Relaxed structures from a DFT study of interstitial H in amorphous In-Ga-Zn oxide (In:Ga:Zn = 1:3:6)

They can include metastable forms and reference structures, such as a clean host or a free molecule. Learned potentials proposed many of the starting structures, and made any amorphous part.

A periodic cell (Ga21HIn7O84Zn42, charge +1), relaxed in r2SCAN:
155
Lattice="12.4726 0 0 0 12.4726 0 0 0 12.4726" pbc="T T T"
O 0.377 1.081 0.054
O 11.898 5.835 0.119
O 2.675 5.864 0.1
O 4.166 8.822 0.13
Zn 1.91 2.204 0.22
Ga 10.008 6.378 0.334
Zn 11.973 8.787 0.405
Ga 8.826 9.04 0.427
Ga 2.451 9.414 0.413
O 5.73 11.557 0.371
Zn 9.562 12.019 0.398
O 8.163 0.992 0.568
O 11.61 10.716 0.605
O 3.424 0.943 0.983
O 11.087 2.541 1.105
In 9.053 2.917 1.215
O 7.3 3.881 1.28
Zn 6.607 7.335 1.441
O 4.688 3.738 1.491
O 8.711 7.329 1.522
Zn 3.034 4.843 1.621
O 1.535 3.464 1.708
O 9.969 4.972 1.673
Zn 7.015 12.431 1.736
Zn 11.922 0.854 1.826
In 12.046 4.492 1.785
O 9.018 10.104 1.884
O 2.019 9.908 2.148
Ga 4.337 2.055 2.155
O 11.549 8.723 2.287
Zn 2.375 11.854 2.266
O 10.309 12.373 2.264
Ga 10.832 10.462 2.385
O 5.934 1.36 2.644
Ga 6.131 4.45 2.551
O 5.824 8.884 2.817
O 0.579 6.199 2.854
O 0.946 0.492 3.009
Zn 9.005 6.1 3.03
O 6.391 6.185 2.954
Zn 7.885 9.477 3.295
O 3.677 5.376 3.368
O 7.126 11.403 3.386
O 3.938 11.541 3.416
Ga 12.019 7.561 3.546
In 1.201 2.458 3.625
Ga 5.443 10.532 3.564
O 11.775 3.5 3.656
O 3.374 2.181 3.766
Zn 4.98 7.252 3.788
Zn 2.156 9.011 3.768
O 8.505 1.787 4.033
Zn 2.102 6.147 4.067
Ga 6.683 1.914 4.246
O 10.723 10.609 4.22
O 6.027 3.683 4.29
O 8.538 4.802 4.339
In 9.449 12.329 4.306
O 10.625 6.661 4.362
Zn 9.679 3.242 4.532
Zn 4.08 3.903 4.542
H 11.87 0.565 4.594
O 3.248 7.758 4.646
Zn 3.96 0.486 4.689
Zn 11.629 5.031 4.912
O 0.558 8.4 4.939
O 7.926 8.477 4.87
O 11.132 0.93 5.108
O 5.601 10.259 5.442
O 1.02 5.229 5.486
O 5.748 0.98 5.554
Zn 9.531 7.736 5.586
Zn 11.91 9.997 5.563
In 7.111 5.369 5.687
O 5.721 6.969 5.72
O 1.22 2.307 5.751
Ga 6.49 8.705 6.125
Zn 6.776 11.787 6.103
O 8.633 11.796 6.14
O 10.633 3.81 6.167
O 3.512 4.288 6.295
Zn 11.679 2.268 6.441
O 3.204 12.288 6.386
Zn 0.85 6.957 6.484
Zn 3.893 7.232 6.534
Zn 1.371 0.41 6.551
Ga 1.75 3.916 6.586
O 10.587 9.01 6.68
O 0.361 11.188 6.803
O 8.648 6.436 6.927
Zn 4.177 10.594 6.952
Zn 9.203 10.35 7.241
Zn 4.694 0.826 7.32
O 6.508 4.35 7.367
Zn 10.106 5.206 7.414
O 4.849 8.743 7.425
O 11.733 6.432 7.484
Zn 4.778 3.683 7.55
O 7.64 9.142 7.551
O 2.397 6.783 7.653
O 5.683 11.715 7.824
O 12.43 1.239 7.866
Ga 11.248 8.06 8.144
Zn 1.255 10.309 8.236
O 4.072 2.132 8.445
O 1.353 3.877 8.373
Ga 8.145 7.564 8.353
Zn 11.678 12.004 8.352
O 3.095 10.189 8.761
O 10.194 10.963 8.907
O 0.23 8.855 8.963
Zn 2.672 5.294 9.129
O 10.228 4.598 9.203
Zn 6.311 5.051 9.173
O 9.742 7.961 9.207
Ga 4.488 8.889 9.216
O 6.817 6.904 9.405
Zn 1.73 7.73 9.377
In 1.109 1.987 9.457
O 4.38 4.496 9.636
Zn 12.119 4.754 9.577
Ga 5.975 11.718 9.626
O 0.942 12.075 9.678
O 7.417 0.272 10.048
O 3.573 7.571 10.059
Ga 4.242 2.686 10.201
O 1.055 5.996 10.151
O 5.645 9.958 10.249
Zn 2.805 11.445 10.236
Zn 9.16 12.035 10.178
Zn 9.95 9.412 10.396
O 4.422 12.458 10.409
O 7.194 3.838 10.452
Ga 9.007 4.328 10.508
O 12.238 3.054 10.6
O 2.595 2.282 10.887
O 10.678 0.308 11.222
Zn 7.5 1.821 11.239
Zn 7.214 6.884 11.282
O 9.406 2.822 11.508
O 8.847 5.862 11.493
O 5.429 2.168 11.595
O 8.969 10.531 11.61
In 0.163 11.727 11.625
Ga 11.195 2.064 11.71
Zn 4.125 6.913 11.821
Ga 1.057 6.403 11.967
O 2.161 11.016 12.017
O 10.301 8.188 12.061
O 1.176 8.268 12.141
Ga 5.638 9.834 12.146
Ga 4.696 0.477 12.157
Zn 6.104 4.144 12.205
O 5.788 6.095 12.366
O 7.033 8.628 12.403

A periodic cell (Ga21HIn7O84Zn42, charge +1), relaxed in HSE06:
155
Lattice="12.4726 0 0 0 12.4726 0 0 0 12.4726" pbc="T T T"
O 0.37 1.075 0.06
O 11.918 5.831 0.124
O 2.689 5.89 0.104
O 4.174 8.842 0.12
Zn 1.918 2.184 0.184
Ga 10.027 6.375 0.34
Zn 11.98 8.792 0.433
Ga 8.835 9.036 0.437
Ga 2.456 9.414 0.405
O 5.744 11.561 0.35
Zn 9.574 12.026 0.405
O 8.177 1.008 0.568
O 11.615 10.722 0.618
O 3.442 0.948 0.961
O 11.085 2.546 1.092
In 9.072 2.944 1.169
O 7.322 3.884 1.299
Zn 6.614 7.322 1.431
O 4.715 3.737 1.488
O 8.714 7.314 1.515
Zn 3.052 4.833 1.6
O 1.571 3.453 1.656
O 10.001 4.972 1.679
Zn 7.018 12.433 1.722
Zn 11.912 0.869 1.84
In 12.082 4.481 1.767
O 9.022 10.089 1.895
Ga 4.345 2.057 2.133
O 2.027 9.891 2.14
O 11.549 8.73 2.309
Zn 2.36 11.836 2.272
O 10.301 12.373 2.28
Ga 10.823 10.462 2.393
O 5.931 1.351 2.628
Ga 6.146 4.443 2.566
O 5.818 8.89 2.821
O 0.573 6.209 2.853
O 6.348 6.184 2.938
O 0.948 0.495 3.009
Zn 9.038 6.093 3.029
Zn 7.862 9.481 3.297
O 3.647 5.353 3.363
O 7.109 11.399 3.372
O 3.928 11.529 3.412
In 1.261 2.453 3.592
O 11.921 3.496 3.613
Ga 12.009 7.552 3.553
Ga 5.436 10.534 3.564
O 3.393 2.17 3.746
Zn 4.965 7.263 3.779
Zn 2.127 8.998 3.766
O 8.457 1.754 4.137
Zn 2.088 6.129 4.07
Ga 6.635 1.883 4.244
O 10.733 10.621 4.223
O 6.022 3.658 4.281
In 9.472 12.329 4.326
O 8.466 4.856 4.366
O 10.624 6.641 4.363
H 11.881 0.584 4.544
Zn 4.086 3.9 4.532
O 3.232 7.749 4.637
Zn 3.941 0.468 4.685
Zn 9.425 3.256 4.75
Zn 11.639 4.976 4.845
O 0.545 8.396 4.939
O 7.928 8.476 4.874
O 11.158 0.909 5.095
O 5.602 10.262 5.44
O 1.008 5.228 5.502
O 5.719 0.959 5.551
Zn 9.532 7.73 5.591
Zn 11.907 9.997 5.571
O 1.236 2.3 5.734
In 7.08 5.431 5.726
O 5.707 7.001 5.721
O 10.621 3.808 6.147
Ga 6.493 8.72 6.12
Zn 6.776 11.794 6.106
O 8.633 11.786 6.134
O 3.511 4.264 6.285
Zn 11.705 2.266 6.384
O 3.189 12.28 6.384
Zn 1.352 0.402 6.537
Zn 0.835 6.937 6.494
Zn 3.869 7.279 6.527
Ga 1.754 3.905 6.573
O 10.581 9.01 6.683
O 0.352 11.188 6.819
O 8.65 6.441 6.938
Zn 4.18 10.601 6.957
Zn 4.678 0.807 7.313
Zn 9.196 10.348 7.253
O 6.508 4.367 7.367
Zn 10.128 5.22 7.415
O 4.838 8.758 7.434
Zn 4.777 3.695 7.55
O 11.721 6.45 7.498
O 7.633 9.136 7.551
O 2.392 6.785 7.655
O 5.687 11.713 7.828
O 12.424 1.256 7.859
Ga 11.24 8.075 8.15
Zn 1.237 10.323 8.269
O 4.13 2.13 8.442
O 1.36 3.868 8.359
Ga 8.149 7.571 8.358
Zn 11.669 12.022 8.35
O 3.085 10.208 8.768
O 10.189 10.971 8.908
O 0.226 8.851 8.966
Zn 2.664 5.288 9.116
O 10.234 4.59 9.197
Zn 6.309 5.046 9.187
O 9.738 7.98 9.21
Ga 4.47 8.916 9.22
In 1.092 1.997 9.44
O 6.848 6.887 9.413
Zn 1.723 7.719 9.375
O 4.375 4.489 9.625
Zn 12.118 4.751 9.604
Ga 5.973 11.722 9.625
O 0.916 12.073 9.688
O 7.417 0.267 10.047
O 3.571 7.593 10.058
Ga 4.243 2.68 10.19
O 1.061 5.99 10.162
O 5.647 9.964 10.245
Zn 2.794 11.465 10.243
Zn 9.159 12.025 10.19
Zn 9.963 9.414 10.412
O 4.424 12.454 10.41
O 7.207 3.84 10.463
Ga 9.016 4.326 10.501
O 12.241 3.042 10.6
O 2.589 2.26 10.844
O 10.681 0.306 11.229
Zn 7.5 1.821 11.228
Zn 7.247 6.881 11.286
O 9.42 2.822 11.491
O 8.878 5.85 11.498
O 5.425 2.171 11.584
O 8.982 10.53 11.625
In 0.161 11.732 11.639
Ga 11.203 2.053 11.709
Zn 4.137 6.929 11.815
Ga 1.072 6.412 11.973
O 2.144 11.01 12.013
Ga 4.711 0.478 12.147
O 10.31 8.187 12.078
Ga 5.652 9.836 12.139
Zn 6.116 4.15 12.222
O 1.175 8.27 12.15
O 5.803 6.103 12.349
O 7.047 8.634 12.402

A periodic cell (Ga21In7O84Zn42), relaxed in r2SCAN:
154
Lattice="12.4726 0 0 0 12.4726 0 0 0 12.4726" pbc="T T T"
O 7.068 8.658 0.034
O 2.679 5.909 0.125
Zn 1.984 2.2 0.194
O 11.91 5.825 0.164
O 5.746 11.55 0.268
Ga 10.006 6.342 0.438
Ga 2.483 9.357 0.389
Zn 9.617 12.03 0.411
Zn 12.017 8.787 0.455
O 8.195 0.958 0.588
O 11.699 10.733 0.623
Ga 8.828 9.016 0.712
O 3.502 0.954 0.898
O 11.126 2.56 1.044
In 9.093 2.858 1.266
O 7.353 3.851 1.273
O 4.73 3.728 1.483
Zn 3.07 4.825 1.596
O 8.673 7.291 1.608
Zn 6.507 7.406 1.591
O 1.597 3.448 1.678
Zn 6.997 12.345 1.659
Zn 12.022 0.911 1.754
In 12.081 4.436 1.791
O 9.987 4.944 1.759
Ga 4.385 2.025 2.111
O 1.993 9.766 2.119
O 9.155 10.166 2.077
Zn 2.376 11.746 2.095
O 10.408 0.002 2.26
O 11.578 8.737 2.328
Ga 10.999 10.542 2.404
Ga 6.183 4.4 2.546
O 5.992 1.331 2.57
O 5.282 8.59 2.689
O 1.065 0.482 2.837
O 0.532 6.139 2.898
O 6.443 6.103 3.046
Zn 8.946 6.059 3.102
O 6.82 11.164 3.131
O 3.647 5.317 3.386
Ga 5.254 10.252 3.417
O 3.835 11.416 3.353
In 1.294 2.383 3.598
O 11.897 3.381 3.646
Ga 11.994 7.533 3.564
O 3.451 2.108 3.739
Zn 2.182 8.922 3.748
Zn 4.83 7.032 3.806
Zn 8.188 9.944 3.774
O 8.548 1.793 3.996
Zn 2.051 6.055 4.112
Ga 6.711 1.853 4.18
O 11.102 10.836 4.203
O 6.045 3.607 4.275
In 9.845 0.061 4.361
O 10.598 6.632 4.369
Zn 4.106 3.821 4.537
O 8.535 4.772 4.453
Zn 3.986 0.35 4.607
O 3.138 7.65 4.726
Zn 11.623 4.961 4.793
O 7.862 8.376 4.791
Zn 9.486 3.174 4.929
O 0.541 8.341 4.948
O 5.49 10.128 5.333
O 8.507 11.259 5.44
O 5.789 0.894 5.467
O 0.964 5.217 5.541
Zn 9.489 7.7 5.586
Zn 12.038 9.954 5.582
O 1.293 2.318 5.721
In 7.07 5.397 5.698
O 5.64 6.922 5.745
Zn 6.705 11.656 5.867
O 10.627 0.976 5.994
Ga 6.421 8.643 6.059
O 10.696 3.926 6.214
O 3.527 4.326 6.262
O 3.275 12.278 6.37
Zn 11.808 2.406 6.487
Zn 0.793 6.956 6.494
Zn 1.456 0.428 6.572
Ga 1.776 3.927 6.603
Zn 3.819 7.242 6.573
O 10.568 9.028 6.602
O 0.381 11.243 6.768
O 8.616 6.471 6.967
Zn 4.138 10.569 6.981
Zn 9.102 10.342 7.082
Zn 4.787 0.812 7.269
O 6.532 4.369 7.386
O 4.805 8.738 7.434
Zn 4.777 3.752 7.547
Zn 10.139 5.32 7.454
O 7.57 9.14 7.47
Zn 11.23 12.324 7.508
O 11.713 6.552 7.585
O 2.328 6.804 7.681
O 5.773 11.674 7.728
O 0.131 1.276 7.854
Ga 11.228 8.218 8.15
O 4.209 2.132 8.404
O 1.412 3.899 8.393
Ga 8.092 7.622 8.36
Zn 1.06 10.609 8.445
O 10.032 11.247 8.512
O 3.027 10.156 8.816
O 0.172 8.989 9.036
O 10.242 4.64 9.223
Zn 6.344 5.101 9.181
Zn 2.69 5.373 9.155
O 9.694 8.097 9.185
Ga 4.433 8.883 9.227
Zn 1.668 7.811 9.356
In 1.163 1.958 9.492
O 6.85 6.944 9.494
Ga 6.051 11.684 9.545
O 4.41 4.525 9.603
Zn 12.152 4.761 9.552
O 1.138 12.143 9.773
O 3.554 7.498 10.015
O 7.484 0.208 10.057
Zn 9.265 11.96 10.104
Ga 4.316 2.71 10.155
O 1.043 6.035 10.154
O 5.701 9.922 10.18
Zn 2.902 11.409 10.325
O 4.503 12.451 10.327
O 7.222 3.892 10.449
O 12.238 3.057 10.548
Ga 9.032 4.346 10.532
Zn 9.773 9.21 10.635
O 2.678 2.334 10.867
O 10.697 0.277 11.235
Zn 7.572 1.771 11.228
Zn 7.249 6.896 11.392
O 5.512 2.177 11.541
O 9.401 2.803 11.499
O 8.892 5.874 11.54
In 0.204 11.74 11.601
Ga 11.206 2.061 11.655
O 9.003 10.517 11.71
Zn 4.152 6.889 11.784
Ga 1.052 6.402 11.967
Ga 4.764 0.497 12.07
O 1.169 8.276 12.085
Ga 5.688 9.828 12.076
O 2.213 11.044 12.14
Zn 6.168 4.153 12.196
O 10.285 8.17 12.245
O 0.422 1.128 12.428
O 5.797 6.098 12.422
O 4.178 8.835 12.423

A periodic cell (Ga21In7O84Zn42), relaxed in HSE06:
154
Lattice="12.4726 0 0 0 12.4726 0 0 0 12.4726" pbc="T T T"
O 7.077 8.669 0.031
O 2.684 5.913 0.125
Zn 1.986 2.185 0.179
O 11.922 5.82 0.173
O 5.751 11.559 0.248
Ga 10.014 6.339 0.442
Ga 2.487 9.363 0.385
Zn 9.616 12.033 0.413
Zn 12.029 8.794 0.491
O 8.198 0.968 0.583
O 11.715 10.741 0.642
Ga 8.833 9.011 0.716
O 3.515 0.971 0.882
O 11.115 2.568 1.035
In 9.094 2.872 1.215
O 7.357 3.844 1.279
O 4.742 3.728 1.486
Zn 3.075 4.815 1.586
O 8.672 7.285 1.598
Zn 6.5 7.41 1.587
O 1.6 3.444 1.662
Zn 6.983 12.351 1.65
Zn 12.002 0.917 1.763
In 12.086 4.434 1.785
O 9.995 4.943 1.753
Ga 4.39 2.028 2.103
O 2.005 9.757 2.119
O 9.158 10.157 2.077
Zn 2.345 11.723 2.16
O 10.393 0.005 2.273
O 11.583 8.749 2.357
Ga 10.989 10.548 2.411
O 5.985 1.326 2.575
Ga 6.191 4.396 2.552
O 5.279 8.587 2.697
O 1.051 0.492 2.846
O 0.52 6.138 2.908
O 6.433 6.099 3.031
Zn 8.947 6.048 3.098
O 6.813 11.153 3.113
O 3.635 5.311 3.379
Ga 5.256 10.246 3.42
O 3.835 11.406 3.367
In 1.309 2.388 3.579
O 11.936 3.384 3.623
Ga 11.985 7.527 3.574
O 3.45 2.106 3.723
Zn 4.827 7.025 3.804
Zn 2.159 8.912 3.756
Zn 8.184 9.952 3.778
O 8.528 1.775 4.061
Zn 2.045 6.046 4.112
Ga 6.699 1.848 4.181
O 11.102 10.855 4.203
O 6.041 3.596 4.263
In 9.84 0.063 4.372
O 10.594 6.624 4.369
Zn 4.11 3.821 4.523
O 8.505 4.784 4.47
Zn 3.992 0.353 4.604
O 3.13 7.641 4.724
Zn 11.631 4.945 4.781
O 7.871 8.38 4.795
O 0.536 8.341 4.949
Zn 9.423 3.181 4.98
O 5.499 10.126 5.333
O 8.505 11.263 5.438
O 5.784 0.89 5.465
O 0.967 5.209 5.546
Zn 9.493 7.697 5.592
Zn 12.03 9.961 5.579
O 1.286 2.317 5.699
In 7.076 5.425 5.725
O 5.649 6.932 5.745
Zn 6.704 11.659 5.871
O 10.622 0.972 5.993
Ga 6.431 8.646 6.053
O 10.692 3.923 6.202
O 3.526 4.287 6.254
O 3.272 12.284 6.363
Zn 11.809 2.395 6.454
Zn 0.797 6.94 6.5
Zn 1.449 0.422 6.554
Ga 1.778 3.911 6.593
Zn 3.815 7.271 6.568
O 10.567 9.033 6.6
O 0.38 11.241 6.772
O 8.625 6.473 6.977
Zn 4.145 10.578 6.982
Zn 9.099 10.342 7.085
Zn 4.785 0.804 7.262
O 6.535 4.382 7.386
O 4.801 8.745 7.439
Zn 4.782 3.757 7.547
Zn 10.154 5.316 7.455
O 7.571 9.13 7.466
Zn 11.234 12.337 7.511
O 11.707 6.566 7.575
O 2.334 6.799 7.683
O 5.776 11.675 7.734
O 0.145 1.283 7.842
Ga 11.225 8.224 8.143
O 4.258 2.131 8.405
O 1.414 3.885 8.381
Ga 8.101 7.625 8.363
Zn 1.048 10.61 8.454
O 10.024 11.266 8.504
O 3.024 10.177 8.802
O 0.171 8.981 9.027
Zn 2.676 5.359 9.144
O 10.247 4.639 9.225
Zn 6.345 5.098 9.188
O 9.698 8.114 9.179
Ga 4.417 8.905 9.224
Zn 1.662 7.796 9.355
In 1.151 1.953 9.483
O 6.879 6.932 9.498
Ga 6.044 11.69 9.547
O 4.404 4.521 9.591
Zn 12.155 4.747 9.573
O 1.112 12.147 9.784
O 3.546 7.532 10.023
O 7.483 0.203 10.053
Ga 4.31 2.709 10.145
Zn 9.266 11.951 10.108
O 1.044 6.027 10.165
O 5.689 9.932 10.18
Zn 2.888 11.425 10.314
O 4.498 12.451 10.326
O 12.236 3.034 10.542
O 7.232 3.896 10.458
Ga 9.039 4.349 10.528
Zn 9.811 9.188 10.656
O 2.668 2.326 10.84
O 10.701 0.274 11.246
Zn 7.567 1.771 11.211
Zn 7.265 6.895 11.396
O 5.505 2.182 11.527
O 9.409 2.802 11.483
O 8.912 5.872 11.54
In 0.208 11.748 11.62
Ga 11.208 2.051 11.656
O 9.026 10.51 11.708
Zn 4.149 6.906 11.787
Ga 1.059 6.404 11.974
Ga 4.765 0.504 12.06
O 1.171 8.269 12.11
Ga 5.693 9.833 12.072
O 2.199 11.029 12.115
Zn 6.171 4.16 12.204
O 10.301 8.167 12.267
O 0.412 1.127 12.443
O 5.801 6.107 12.408
O 4.185 8.85 12.435

A periodic cell (Ga21HIn7O84Zn42, charge +1), relaxed in r2SCAN:
155
Lattice="12.4726 0 0 0 12.4726 0 0 0 12.4726" pbc="T T T"
O 11.92 5.813 0.134
O 2.679 5.892 0.106
O 4.2 8.802 0.071
Zn 1.972 2.194 0.201
Ga 10.04 6.352 0.364
Zn 12.007 8.825 0.447
Ga 2.486 9.356 0.409
O 5.785 11.524 0.363
Zn 9.621 12.014 0.376
Ga 8.844 9.02 0.492
O 8.211 0.944 0.591
O 11.615 10.758 0.625
O 3.498 0.939 0.923
O 11.121 2.53 1.055
In 9.092 2.886 1.203
O 7.345 3.861 1.274
O 4.724 3.726 1.474
Zn 6.591 7.338 1.461
O 8.724 7.322 1.546
Zn 3.065 4.823 1.588
O 1.582 3.448 1.683
O 9.992 4.947 1.695
Zn 12.006 0.862 1.761
In 12.077 4.436 1.77
Zn 7.055 12.369 1.759
O 9.014 10.162 1.903
Ga 4.378 2.032 2.124
O 2.026 9.818 2.138
Zn 2.396 11.791 2.082
O 11.537 8.758 2.319
O 10.392 12.428 2.309
Ga 10.84 10.501 2.413
Ga 6.165 4.422 2.538
O 5.993 1.356 2.592
O 5.756 8.781 2.767
O 1.042 0.463 2.879
O 0.538 6.162 2.874
O 6.429 6.148 2.97
Zn 8.99 6.059 3.031
O 3.686 5.368 3.349
Zn 7.895 9.545 3.346
O 3.899 11.519 3.324
O 6.981 11.334 3.418
Ga 11.992 7.544 3.54
Ga 5.323 10.414 3.472
In 1.252 2.389 3.592
O 11.842 3.396 3.633
O 3.42 2.155 3.735
Zn 4.933 7.162 3.763
Zn 2.135 8.972 3.772
O 8.523 1.77 4.093
Zn 2.09 6.103 4.054
Ga 6.682 1.886 4.214
O 6.035 3.651 4.274
O 10.601 6.638 4.345
O 10.725 10.649 4.258
In 9.784 0.042 4.363
O 8.506 4.806 4.379
Zn 4.087 3.878 4.519
Zn 3.918 0.428 4.633
O 3.217 7.713 4.644
Zn 9.52 3.244 4.796
Zn 11.656 4.98 4.796
O 0.536 8.373 4.927
O 7.9 8.529 4.902
O 5.455 10.152 5.372
O 5.727 0.956 5.498
O 1.008 5.229 5.486
Zn 9.502 7.702 5.562
Zn 11.951 9.968 5.557
O 1.24 2.316 5.711
In 7.066 5.37 5.695
O 5.676 6.944 5.714
Zn 6.589 11.681 5.824
O 10.647 0.847 6.033
Ga 6.406 8.672 6.12
O 8.491 11.74 6.092
O 10.689 3.901 6.169
O 3.518 4.305 6.264
O 3.232 12.278 6.362
Zn 11.746 2.357 6.494
Zn 0.828 6.947 6.469
Zn 3.838 7.232 6.524
H 8.748 0.042 6.621
Zn 1.418 0.423 6.554
Ga 1.758 3.919 6.579
O 10.563 9.001 6.633
O 0.381 11.198 6.741
O 8.626 6.441 6.925
Zn 4.086 10.572 7.009
Zn 4.732 0.803 7.298
Zn 9.118 10.208 7.284
O 6.513 4.318 7.361
Zn 10.14 5.278 7.423
O 4.801 8.727 7.429
Zn 4.755 3.699 7.543
O 11.74 6.49 7.526
O 7.548 9.111 7.555
Zn 11.288 12.244 7.584
O 2.359 6.807 7.655
O 5.703 11.667 7.758
O 0.12 1.256 7.86
Ga 11.259 8.133 8.134
O 4.14 2.112 8.434
O 1.394 3.894 8.372
Ga 8.109 7.546 8.351
Zn 1.057 10.571 8.435
O 10.126 11.152 8.645
O 3.021 10.152 8.806
O 0.171 8.948 9.032
Zn 2.687 5.344 9.139
O 10.253 4.609 9.192
Zn 6.33 5.03 9.164
O 9.715 8.027 9.156
Ga 4.438 8.883 9.223
Zn 1.693 7.798 9.34
O 6.83 6.875 9.435
In 1.172 1.95 9.482
Zn 12.165 4.741 9.536
O 4.402 4.499 9.611
Ga 6.027 11.682 9.561
O 1.122 12.115 9.763
O 7.47 0.224 10.024
O 3.554 7.524 10.039
O 1.052 6.033 10.134
Zn 9.246 12.002 10.119
Ga 4.3 2.687 10.184
O 5.665 9.928 10.211
Zn 2.893 11.414 10.321
O 7.23 3.847 10.442
O 4.504 12.435 10.394
Ga 9.041 4.324 10.5
Zn 9.92 9.29 10.487
O 12.259 3.049 10.557
O 2.658 2.325 10.883
O 10.704 0.286 11.228
Zn 7.562 1.776 11.214
Zn 7.246 6.857 11.309
O 9.418 2.793 11.482
O 8.894 5.856 11.501
O 5.508 2.16 11.566
O 9.027 10.504 11.601
In 0.195 11.722 11.601
Ga 11.227 2.054 11.662
Zn 4.151 6.88 11.787
Ga 1.059 6.406 11.948
Ga 4.797 0.469 12.132
O 10.332 8.17 12.129
O 1.169 8.275 12.124
Ga 5.676 9.816 12.105
O 2.205 11.026 12.132
Zn 6.156 4.127 12.194
O 5.808 6.078 12.381
O 7.072 8.619 12.402
O 0.425 1.097 12.455

A periodic cell (Ga21HIn7O84Zn42, charge +1), relaxed in HSE06:
155
Lattice="12.4726 0 0 0 12.4726 0 0 0 12.4726" pbc="T T T"
O 11.933 5.81 0.142
O 2.687 5.9 0.106
O 4.206 8.817 0.076
Zn 1.975 2.181 0.182
O 5.785 11.532 0.34
Ga 10.048 6.345 0.37
Ga 2.489 9.359 0.405
Zn 9.619 12.016 0.38
Zn 12.02 8.822 0.483
Ga 8.85 9.014 0.503
O 8.213 0.957 0.585
O 11.635 10.758 0.64
O 3.508 0.95 0.911
O 11.112 2.537 1.044
In 9.096 2.897 1.164
O 7.355 3.856 1.285
O 4.738 3.727 1.476
Zn 6.591 7.335 1.458
O 8.721 7.312 1.542
Zn 3.074 4.818 1.579
O 1.593 3.445 1.66
O 10.006 4.944 1.693
Zn 7.04 12.376 1.74
Zn 11.994 0.872 1.769
In 12.09 4.431 1.76
O 9.029 10.148 1.911
Ga 4.38 2.038 2.113
O 2.035 9.808 2.135
Zn 2.381 11.777 2.114
O 11.543 8.765 2.347
O 10.381 12.433 2.312
Ga 10.842 10.506 2.417
Ga 6.176 4.415 2.546
O 5.984 1.351 2.589
O 5.757 8.784 2.778
O 1.038 0.474 2.879
O 0.529 6.161 2.881
Zn 9.004 6.043 3.032
O 6.408 6.142 2.959
O 3.669 5.359 3.346
Zn 7.879 9.544 3.341
O 3.897 11.504 3.334
O 6.976 11.33 3.39
Ga 5.33 10.418 3.48
In 1.277 2.392 3.57
O 11.903 3.398 3.603
Ga 11.985 7.535 3.551
O 3.423 2.151 3.72
Zn 4.929 7.161 3.762
Zn 2.116 8.965 3.775
O 8.498 1.752 4.149
Zn 2.081 6.094 4.058
Ga 6.663 1.871 4.211
O 6.032 3.635 4.265
O 10.596 6.626 4.345
O 10.757 10.688 4.254
In 9.787 0.049 4.359
O 8.471 4.821 4.399
Zn 4.093 3.877 4.507
Zn 3.924 0.424 4.625
O 3.209 7.708 4.64
Zn 11.66 4.953 4.774
Zn 9.416 3.244 4.886
O 0.531 8.368 4.929
O 7.907 8.53 4.903
O 5.474 10.162 5.378
O 5.718 0.947 5.496
O 1.004 5.221 5.494
Zn 9.503 7.698 5.568
Zn 11.952 9.968 5.558
O 1.232 2.312 5.689
In 7.061 5.403 5.719
O 5.68 6.96 5.716
Zn 6.594 11.692 5.868
O 10.612 0.858 6.037
Ga 6.417 8.68 6.113
O 8.499 11.736 6.082
O 10.68 3.898 6.155
O 3.512 4.264 6.255
O 3.226 12.28 6.354
Zn 1.409 0.417 6.537
Zn 11.748 2.346 6.458
Zn 0.826 6.927 6.478
Zn 3.83 7.269 6.52
H 8.789 0.037 6.588
Ga 1.757 3.901 6.569
O 10.562 9.005 6.63
O 0.374 11.202 6.747
O 8.631 6.444 6.935
Zn 4.089 10.581 7.01
Zn 4.717 0.795 7.29
Zn 9.117 10.211 7.287
O 6.514 4.335 7.358
Zn 10.153 5.277 7.425
O 4.798 8.74 7.433
Zn 4.758 3.71 7.544
O 11.731 6.505 7.523
O 7.549 9.104 7.551
Zn 11.286 12.262 7.582
O 2.363 6.803 7.657
O 0.128 1.264 7.848
O 5.7 11.672 7.769
Ga 11.254 8.143 8.129
O 4.187 2.114 8.434
O 1.392 3.88 8.359
Ga 8.115 7.552 8.353
Zn 1.043 10.575 8.446
O 10.12 11.17 8.634
O 3.015 10.171 8.798
O 0.169 8.941 9.024
Zn 2.672 5.33 9.125
O 10.256 4.608 9.193
Zn 6.331 5.027 9.171
O 9.716 8.046 9.152
Ga 4.423 8.906 9.221
Zn 1.687 7.785 9.34
O 6.859 6.864 9.441
In 1.155 1.945 9.474
O 4.396 4.496 9.599
Zn 12.165 4.729 9.556
Ga 6.02 11.689 9.568
O 1.096 12.119 9.776
O 7.47 0.215 10.027
O 3.549 7.556 10.045
O 1.053 6.024 10.143
Zn 9.248 11.984 10.126
Ga 4.294 2.688 10.175
O 5.656 9.938 10.211
Zn 2.878 11.428 10.316
O 7.239 3.85 10.45
O 4.497 12.435 10.393
Ga 9.046 4.326 10.498
Zn 9.95 9.262 10.518
O 12.252 3.028 10.551
O 2.648 2.316 10.854
O 10.704 0.279 11.242
Zn 7.556 1.778 11.197
Zn 7.265 6.858 11.315
O 9.424 2.793 11.468
O 8.915 5.853 11.502
O 5.498 2.165 11.555
O 9.047 10.494 11.609
In 0.197 11.729 11.621
Ga 11.226 2.043 11.663
Zn 4.151 6.895 11.788
Ga 1.068 6.408 11.954
Ga 4.794 0.475 12.121
O 1.171 8.27 12.142
Ga 5.682 9.82 12.1
O 2.193 11.015 12.118
Zn 6.162 4.134 12.205
O 10.345 8.164 12.154
O 5.815 6.088 12.369
O 7.082 8.631 12.402
O 0.416 1.097 12.463
